Relaxed crystal structures

LiGaTe2 (I-42d), relaxed in PBE:
{"group": "I-42d", "cell": {"a": 6.405, "c": 11.989}, "sites": [["Li", "4a", 0, 0, 0], ["Ga", "4b", 0, 0, 0.5], ["Te", "8d", 0.2645, 0.25, 0.125]]}

GaTeI (Pnnm), relaxed in PBE:
{"group": "Pnnm", "cell": {"a": 6.094, "b": 20.992, "c": 4.237}, "sites": [["Ga", "4g", 0.2399, 0.2029, 0], ["Te", "4g", 0.4677, 0.3113, 0], ["I", "4g", 0.4688, 0.1008, 0]]}

GaTeBr (Pnnm), relaxed in PBE:
{"group": "Pnnm", "cell": {"a": 6.041, "b": 17.401, "c": 4.181}, "sites": [["Ga", "4g", 0.0557, 0.1954, 0], ["Te", "4g", 0.2823, 0.3268, 0], ["Br", "4g", 0.2888, 0.0872, 0]]}

GaTeBr (P21/c), relaxed in PBE:
{"group": "P2_1/c", "cell": {"a": 8.711, "b": 7.293, "c": 8.078, "beta": 120.24}, "sites": [["Ga", "4e", 0.0418, 0.1985, 0.1392], ["Te", "4e", 0.8368, 0.1455, 0.7574], ["Br", "4e", 0.2972, 0.3759, 0.2187]]}

MgGa2Te4 (I-4), relaxed in PBE:
{"group": "I-4", "cell": {"a": 6.262, "c": 11.937}, "sites": [["Mg", "2a", 0, 0, 0], ["Ga", "2b", 0, 0, 0.5], ["Ga", "2c", 0, 0.5, 0.25], ["Te", "8g", 0.2714, 0.2516, 0.1365]]}

GaTeI (P21/c), relaxed in PBE:
{"group": "P2_1/c", "cell": {"a": 9.094, "b": 7.417, "c": 8.111, "beta": 117.3}, "sites": [["Ga", "4e", 0.0435, 0.1966, 0.1382], ["Te", "4e", 0.8531, 0.1465, 0.7695], ["I", "4e", 0.3099, 0.3767, 0.2168]]}

GaTeI (Pmn21), relaxed in PBE:
{"group": "Pmn2_1", "cell": {"a": 4.234, "b": 9.265, "c": 6.101}, "sites": [["Ga", "2a", 0, 0.8938, 0.021], ["Te", "2a", 0, 0.1395, 0.2491], ["I", "2a", 0, 0.6639, 0.2529]]}

CsGaTe2 (C2), relaxed in PBE:
{"group": "C2", "cell": {"a": 12.116, "b": 11.98, "c": 9.757, "beta": 110.1}, "sites": [["Cs", "4c", 0.3212, 0.25, 0.2603], ["Cs", "4c", 0.59, -0.0088, 0.2958], ["Ga", "4c", 0.1668, 0.875, 0.1524], ["Ga", "4c", 0.9251, 0.1244, 0.1683], ["Te", "4c", 0.1013, -0.0036, 0.3403], ["Te", "4c", 0.3442, 0.7586, 0.3347], ["Te", "4c", 0.2556, 0.0014, -0.0088], ["Te", "2a", 0, 0.7351, 0], ["Te", "2a", 0, 0.2582, 0]]}
